Relaxed surfaces of La2Rh2InSnGe2 (Immm)

Miller indices refer to the conventional cell with roughly a = 4.5 Å, b = 9.6 Å, c = 16.8 Å. A slab's termination, or an adsorbate's site, needn't be the most stable one. Unless it was free, the lattice is the bulk crystal's, which may come from another functional.

A (001) slab (8 Ge, 4 In, 8 La, 8 Rh and 4 Sn atoms), relaxed in RPBE:
32
Lattice="8.9737 0 0 0 9.7572 0 0 0 24.2028" pbc="T T F"
La 0.085 2.303 8.459
La 0.085 7.454 8.459
Sn 2.283 0 8.993
Sn 6.738 0 9.072
In 6.781 4.879 9.177
In 2.192 4.879 9.411
Rh 6.79 2.395 10.388
Rh 6.79 7.362 10.388
Rh 2.16 2.344 10.675
Rh 2.16 7.413 10.675
Ge 4.47 3.244 10.875
Ge 4.47 6.513 10.875
La 4.415 0 11.357
Ge 8.933 3.351 11.395
Ge 8.933 6.406 11.395
La 0.137 0 11.531
La 6.593 4.879 12.672
Ge 6.771 1.527 12.808
La 2.315 4.879 12.846
Ge 6.771 8.23 12.808
Ge 2.26 1.635 13.328
Ge 2.26 8.122 13.328
Rh 4.571 2.534 13.528
Rh 4.571 7.223 13.528
Rh 8.914 2.484 13.815
Rh 8.914 7.274 13.815
In 4.538 0 14.792
In 8.923 0 15.026
Sn 8.966 4.879 15.13
Sn 4.448 4.879 15.21
La 6.646 2.575 15.744
La 6.646 7.182 15.744

A (001) slab with H added as an adsorbate (8 Ge, 1 H, 4 In, 8 La, 8 Rh and 4 Sn atoms), relaxed in RPBE with the first 18 atoms held:
33
Lattice="8.9737 0 0 0 9.7572 0 0 0 24.2028" pbc="T T F"
La 0.085 2.303 7.209
La 0.085 7.454 7.209
Sn 2.283 0 7.743
Sn 6.738 0 7.822
In 6.781 4.879 7.927
In 2.192 4.879 8.161
Rh 6.79 2.395 9.138
Rh 6.79 7.362 9.138
Rh 2.16 2.344 9.425
Rh 2.16 7.413 9.425
Ge 4.47 3.244 9.625
Ge 4.47 6.513 9.625
La 4.415 0 10.107
Ge 8.933 3.351 10.145
Ge 8.933 6.406 10.145
La 0.137 0 10.281
La 6.593 4.879 11.422
La 2.315 4.879 11.596
Ge 6.764 1.538 11.565
Ge 6.764 8.219 11.565
Ge 2.238 1.596 12.04
Ge 2.238 8.161 12.04
Rh 4.552 2.528 12.275
Rh 4.552 7.23 12.275
Rh 8.885 2.486 12.61
Rh 8.885 7.272 12.61
In 4.559 0 13.542
In 8.913 0 13.769
Sn 0.09 4.879 13.877
Sn 4.434 4.878 13.934
La 6.635 2.628 14.522
La 6.634 7.129 14.522
H 7.762 4.879 15.313

A (001) slab with H added as an adsorbate (8 Ge, 1 H, 4 In, 8 La, 8 Rh and 4 Sn atoms), relaxed in RPBE with the first 18 atoms held:
33
Lattice="8.9737 0 0 0 9.7572 0 0 0 24.2028" pbc="T T F"
La 0.085 2.303 7.209
La 0.085 7.454 7.209
Sn 2.283 0 7.743
Sn 6.738 0 7.822
In 6.781 4.879 7.927
In 2.192 4.879 8.161
Rh 6.79 2.395 9.138
Rh 6.79 7.362 9.138
Rh 2.16 2.344 9.425
Rh 2.16 7.413 9.425
Ge 4.47 3.244 9.625
Ge 4.47 6.513 9.625
La 4.415 0 10.107
Ge 8.933 3.351 10.145
Ge 8.933 6.406 10.145
La 0.137 0 10.281
La 6.593 4.879 11.422
La 2.315 4.879 11.596
Ge 6.793 1.509 11.545
Ge 6.793 8.249 11.545
Ge 2.293 1.601 12.066
Ge 2.293 8.156 12.066
Rh 4.615 2.531 12.281
Rh 4.615 7.226 12.281
Rh 8.936 2.482 12.557
Rh 8.936 7.275 12.557
In 4.536 0 13.566
In 0.011 0 13.811
Sn 0.028 4.879 13.869
Sn 4.406 4.879 13.974
H 2.525 4.879 14.074
La 6.683 2.532 14.474
La 6.683 7.225 14.474

A (001) slab with H added as an adsorbate (8 Ge, 1 H, 4 In, 8 La, 8 Rh and 4 Sn atoms), relaxed in RPBE with the first 18 atoms held:
33
Lattice="8.9737 0 0 0 9.7572 0 0 0 24.2028" pbc="T T F"
La 0.085 2.303 7.209
La 0.085 7.454 7.209
Sn 2.283 0 7.743
Sn 6.738 0 7.822
In 6.781 4.879 7.927
In 2.192 4.879 8.161
Rh 6.79 2.395 9.138
Rh 6.79 7.362 9.138
Rh 2.16 2.344 9.425
Rh 2.16 7.413 9.425
Ge 4.47 3.244 9.625
Ge 4.47 6.513 9.625
La 4.415 0 10.107
Ge 8.933 3.351 10.145
Ge 8.933 6.406 10.145
La 0.137 0 10.281
La 6.593 4.879 11.422
La 2.315 4.879 11.596
Ge 6.768 1.512 11.553
Ge 6.768 8.245 11.553
Ge 2.241 1.689 12.014
Ge 2.242 8.069 12.014
Rh 4.574 2.531 12.278
Rh 4.575 7.226 12.28
Rh 8.898 2.478 12.585
Rh 8.899 7.28 12.584
In 4.258 0.001 13.542
In 0.063 0 13.757
Sn 8.876 4.879 13.848
Sn 4.497 4.878 13.974
La 6.568 2.393 14.51
La 6.567 7.364 14.51
H 7.031 0 14.835

A (001) slab with CH3 added as an adsorbate (1 C, 8 Ge, 3 H, 4 In, 8 La, 8 Rh and 4 Sn atoms), relaxed in RPBE with the first 18 atoms held:
36
Lattice="8.9737 0 0 0 9.7572 0 0 0 24.2028" pbc="T T F"
La 0.085 2.303 7.209
La 0.085 7.454 7.209
Sn 2.283 0 7.743
Sn 6.738 0 7.822
In 6.781 4.879 7.927
In 2.192 4.879 8.161
Rh 6.79 2.395 9.138
Rh 6.79 7.362 9.138
Rh 2.16 2.344 9.425
Rh 2.16 7.413 9.425
Ge 4.47 3.244 9.625
Ge 4.47 6.513 9.625
La 4.415 0 10.107
Ge 8.933 3.351 10.145
Ge 8.933 6.406 10.145
La 0.137 0 10.281
La 6.593 4.879 11.422
La 2.315 4.879 11.596
Ge 6.769 1.525 11.545
Ge 6.767 8.234 11.55
Ge 2.235 1.605 12.045
Ge 2.24 8.155 12.047
Rh 4.558 2.519 12.273
Rh 4.555 7.23 12.257
Rh 8.875 2.477 12.615
Rh 8.883 7.288 12.602
In 4.522 9.744 13.536
In 0 0.006 13.788
Sn 0.059 4.886 13.882
Sn 4.445 4.893 13.939
La 6.587 2.559 14.476
La 6.644 7.18 14.493
C 8.303 5.016 16.12
H 7.221 4.939 16.352
H 8.695 5.951 16.55
H 8.822 4.196 16.638

A (001) slab with CH3 added as an adsorbate (1 C, 8 Ge, 3 H, 4 In, 8 La, 8 Rh and 4 Sn atoms), relaxed in RPBE with the first 18 atoms held:
36
Lattice="8.9737 0 0 0 9.7572 0 0 0 24.2028" pbc="T T F"
La 0.085 2.303 7.209
La 0.085 7.454 7.209
Sn 2.283 0 7.743
Sn 6.738 0 7.822
In 6.781 4.879 7.927
In 2.192 4.879 8.161
Rh 6.79 2.395 9.138
Rh 6.79 7.362 9.138
Rh 2.16 2.344 9.425
Rh 2.16 7.413 9.425
Ge 4.47 3.244 9.625
Ge 4.47 6.513 9.625
La 4.415 0 10.107
Ge 8.933 3.351 10.145
Ge 8.933 6.406 10.145
La 0.137 0 10.281
La 6.593 4.879 11.422
La 2.315 4.879 11.596
Ge 6.785 1.52 11.553
Ge 6.786 8.239 11.553
Ge 2.231 1.609 12.066
Ge 2.231 8.149 12.065
Rh 4.57 2.505 12.242
Rh 4.569 7.247 12.231
Rh 8.897 2.491 12.575
Rh 8.898 7.27 12.572
In 4.43 9.754 13.462
In 8.959 -0.001 13.796
Sn 4.441 4.875 13.929
Sn 8.943 4.886 13.878
La 6.626 2.562 14.481
La 6.6 7.206 14.482
C 4.883 9.689 15.778
H 5.926 9.733 16.149
H 4.334 0.785 16.207
H 4.409 8.781 16.187
